Triclinic ScZn2SbS3O3 from first principles

This crystal was derived from ScZn2SbO6 (R3; itself a constructed crystal) by replacing 50% of the O by S in an ordered pattern.

How was it computed?
The geometry is from r2SCAN (our DFT code, 500 eV cutoff). Single-point runs followed with the hybrid HSE06 (VASP). Values from PBEsol (our DFT code) follow a separate relaxation.

Computing times, on virtual CPUs of a shared AMD EPYC server
Method | k-points | One run
r2SCAN (our DFT code) | 6×6×6 | 2.4 min on 1 CPU
PBEsol (our DFT code) | 6×6×6 | 96 s on 1 CPU
r2SCAN+rVV10 (our DFT code) | 6×6×6 | 97 s on 1 CPU
SCAN+rVV10 (VASP) | 6×6×6 | not given
HSE06 (VASP) | 3×3×3 | not given
HSE12 (VASP) | 3×3×3 | not given
One run is the wall time to compute the 10-atom cell from scratch, at fixed geometry with those k-points, plus any analysis of its bands, orbitals and charges, which differs between methods.

The cell's proportions changed by 28% as it relaxed. Spin-orbit coupling is left out of the properties listed below, though the crystal holds Sb. The formation energy's elemental references include the S8 molecule.

Where are the atoms?
Triclinic, P1 (No. 1), with a = 5.678 Å, b = 5.816 Å, c = 5.967 Å, α = 106.7°, β = 98.8°, γ = 118.1°
S (0.816, 0.899, 0.339), (0.449, 0.254, 0.374), (0.629, 0.962, 0.835)
O (0.076, 0.529, 0.369), (0.342, 0.313, 0.892), (0.974, 0.596, 0.913)
Sc (0.146, 0.434, 0.684)
Zn (0.060, 0.004, 0.999), (0.423, 0.863, 0.409)
Sb (0.729, 0.430, 0.112)

What does the calculation predict?
Property | Method and value
Band gap (eV) | r2SCAN gives 1.31, HSE06 gives 1.97, PBEsol gives 0.88
Formation energy (eV/atom) | r2SCAN gives −1.440, PBEsol gives −1.306
Volume per atom (Å³) | r2SCAN gives 15.64, PBEsol gives 15.44
Mean static permittivity | r2SCAN gives 19.0
Bulk modulus (GPa) | PBEsol gives 97

In r2SCAN the gap is indirect; the valence edge is mainly S p; the conduction edge is mainly S p, Sc d and Sb s. The machine-learned potential MACE-MPA-0 has no result, as it relaxes the crystal to another structure.

What is known of its stability?
At 0 K, r2SCAN finds no imaginary vibration at the zone centre.